Relaxed structures from a DFT study of these cases:
- the reaction Cu* + 2 Hhfac(g) → Cu(hfac)2(g) + H2(g) at the added Cu atom (originally bonded to 3 Cu) on Cu(111) with an adatom
- the added Cu atom (originally bonded to 3 Cu) carrying 1 hfac on Cu(111) with an adatom
- the added Cu atom (originally bonded to 3 Cu) carrying 2 hfac on Cu(111) with an adatom
- the etch reaction Cu(s) + 2 Hhfac(g) → Cu(hfac)2(g) + H2(g) of bulk Cu (Fm-3m)
- the reaction Cu(hfac)* + Hhfac(g) → Cu(hfac)2* + 0.5 H2(g) at the added Cu atom (originally bonded to 3 Cu) on Cu(111) with an adatom
- the reaction Cu(hfac)2* → Cu(hfac)2(g) at the added Cu atom (originally bonded to 3 Cu) on Cu(111) with an adatom

They can include metastable forms and reference structures, such as a clean host or a free molecule. Learned potentials proposed many of the starting structures, and made any amorphous part.

A slab (C10Cu76F12H2O4), relaxed in r2SCAN+rVV10 with the first 25 atoms held:
104
Lattice="12.5875 0 0 6.2938 10.9011 0 0 0 25" pbc="T T F"
Cu 1.259 0.727 6
Cu 3.776 0.727 6
Cu 6.294 0.727 6
Cu 8.811 0.727 6
Cu 11.329 0.727 6
Cu 2.518 2.907 6
Cu 5.035 2.907 6
Cu 7.553 2.907 6
Cu 10.07 2.907 6
Cu 12.588 2.907 6
Cu 3.776 5.087 6
Cu 6.294 5.087 6
Cu 8.811 5.087 6
Cu 11.329 5.087 6
Cu 13.846 5.087 6
Cu 5.035 7.267 6
Cu 7.553 7.267 6
Cu 10.07 7.267 6
Cu 12.588 7.267 6
Cu 15.105 7.267 6
Cu 6.294 9.448 6
Cu 8.811 9.448 6
Cu 11.329 9.448 6
Cu 13.846 9.448 6
Cu 16.364 9.448 6
Cu 2.52 1.459 8.023
Cu 5.034 1.452 8.028
Cu 7.552 1.452 8.039
Cu 10.07 1.455 8.037
Cu 12.594 1.451 8.026
Cu 3.775 3.637 8.028
Cu 6.292 3.633 8.029
Cu 8.807 3.626 8.008
Cu 11.34 3.628 8.011
Cu 13.851 3.639 8.026
Cu 5.032 5.816 8.034
Cu 7.54 5.812 8.007
Cu 10.084 5.821 8.029
Cu 15.1 5.818 8.032
Cu 8.808 8.008 8.036
Cu 13.843 7.993 8.032
Cu 16.365 7.994 8.031
Cu 10.072 10.167 8.046
Cu 12.588 10.171 8.031
Cu 15.104 10.174 8.034
Cu 17.62 10.174 8.03
Cu 12.572 5.822 8.068
Cu 6.309 8 8.066
Cu 11.316 7.982 8.082
Cu 7.555 10.168 8.052
Cu 2.522 0.051 10.043
Cu 10.096 4.307 9.993
Cu 8.781 6.521 9.966
Cu 5.05 0.015 10.065
Cu 7.554 0.001 10.071
Cu 12.573 0.016 10.062
Cu 1.263 2.189 10.061
Cu 3.783 2.192 10.063
Cu 6.292 2.182 10.066
Cu 8.812 2.176 10.077
Cu 11.34 2.168 10.058
Cu 7.551 4.346 10.051
Cu 12.605 4.342 10.06
Cu 2.522 4.364 10.065
Cu 5.033 4.357 10.064
Cu 6.28 6.526 10.073
Cu 13.852 6.542 10.073
Cu 16.36 6.54 10.065
Cu 7.51 8.747 10.129
Cu 10.1 8.743 10.094
Cu 12.604 8.728 10.07
Cu 15.105 8.721 10.064
Cu 17.605 8.726 10.07
Cu 16.361 10.9 10.065
Cu 11.323 6.517 10.194
O 8.817 8.434 11.762
Cu 8.989 5.178 11.926
O 10.706 6.354 12.279
O 7.434 5.977 12.94
O 8.918 3.481 12.967
C 9.033 8.657 12.994
F 2.138 0.027 13.1
F 8.626 0.875 13.164
F 5.061 7.038 13.162
C 10.877 7.077 13.309
F 6.837 9.473 13.303
C 6.563 5.207 13.417
F 13.223 6.975 13.352
C 7.828 3.098 13.461
F 4.176 5.1 13.553
C 8.115 9.716 13.611
C 6.655 3.833 13.661
C 5.236 5.885 13.816
C 10.057 8.111 13.76
F 6.599 1.084 13.899
C 7.828 1.63 13.931
H 5.793 3.325 14.068
C 12.136 6.715 14.106
F 12.147 5.411 14.4
H 10.231 8.514 14.746
F 8.224 9.793 14.938
F 5.227 6.152 15.132
F 8.277 1.551 15.193
F 12.253 7.404 15.245

A slab (C10Cu76F12H2O4), relaxed in r2SCAN+rVV10 with the first 25 atoms held:
104
Lattice="12.5875 0 0 6.2938 10.9011 0 0 0 25" pbc="T T F"
Cu 1.259 0.727 6
Cu 3.776 0.727 6
Cu 6.294 0.727 6
Cu 8.811 0.727 6
Cu 11.329 0.727 6
Cu 2.518 2.907 6
Cu 5.035 2.907 6
Cu 7.553 2.907 6
Cu 10.07 2.907 6
Cu 12.588 2.907 6
Cu 3.776 5.087 6
Cu 6.294 5.087 6
Cu 8.811 5.087 6
Cu 11.329 5.087 6
Cu 13.846 5.087 6
Cu 5.035 7.267 6
Cu 7.553 7.267 6
Cu 10.07 7.267 6
Cu 12.588 7.267 6
Cu 15.105 7.267 6
Cu 6.294 9.448 6
Cu 8.811 9.448 6
Cu 11.329 9.448 6
Cu 13.846 9.448 6
Cu 16.364 9.448 6
Cu 2.513 1.456 8.025
Cu 5.027 1.452 8.024
Cu 7.553 1.455 8.027
Cu 10.071 1.452 8.032
Cu 12.581 1.457 8.03
Cu 3.773 3.635 8.027
Cu 6.288 3.628 8.019
Cu 13.843 3.632 8.021
Cu 12.589 5.818 8.024
Cu 15.106 5.811 8.022
Cu 8.815 8 8.018
Cu 11.328 7.993 8.031
Cu 13.847 7.995 8.029
Cu 16.369 7.995 8.028
Cu 7.549 10.176 8.027
Cu 10.067 10.181 8.023
Cu 12.587 10.175 8.028
Cu 15.107 10.175 8.027
Cu 17.625 10.17 8.031
Cu 8.825 3.64 8.055
Cu 11.307 3.641 8.066
Cu 5.058 5.817 8.068
Cu 7.543 5.822 8.055
Cu 10.077 5.796 8.061
Cu 6.298 7.975 8.072
Cu 6.28 2.155 10.042
Cu 7.516 4.32 10.019
Cu 12.6 4.371 10.027
Cu 16.354 6.536 10.03
Cu 8.84 6.589 10.022
Cu 10.085 8.747 10.042
Cu 2.516 0.012 10.057
Cu 5.035 0.001 10.058
Cu 12.587 0.003 10.062
Cu 3.765 2.173 10.065
Cu 8.802 2.152 10.057
Cu 11.326 2.171 10.063
Cu 13.843 2.183 10.054
Cu 5.004 4.333 10.065
Cu 15.098 4.358 10.059
Cu 13.858 6.545 10.06
Cu 11.365 6.564 10.064
Cu 12.598 8.729 10.067
Cu 15.107 8.722 10.057
Cu 17.621 8.727 10.063
Cu 7.567 8.751 10.06
Cu 13.848 10.891 10.06
Cu 16.365 10.895 10.063
Cu 10.037 4.369 10.23
Cu 6.326 6.533 10.233
Cu 8.164 5.458 12.037
O 10.209 4.214 12.354
O 6.166 6.675 12.379
O 7.218 3.935 12.828
O 9.152 6.952 12.828
F 12.169 2.585 12.938
C 11.177 4.758 12.948
F 16.782 8.297 12.946
C 5.196 6.129 12.97
F 6.398 1.459 13.065
F 9.979 9.429 13.051
C 6.022 3.806 13.178
F 13.517 4.27 13.172
C 11.363 6.112 13.24
F 15.442 6.608 13.188
C 10.352 7.081 13.164
C 5.013 4.776 13.265
F 4.356 2.097 13.41
F 12.02 8.788 13.396
C 12.283 3.808 13.464
C 4.086 7.077 13.479
C 10.731 8.497 13.647
C 5.645 2.39 13.662
H 4.064 4.475 13.687
H 12.314 6.412 13.659
F 12.206 3.692 14.797
F 4.162 7.201 14.811
F 5.834 2.287 14.985
F 10.542 8.599 14.971
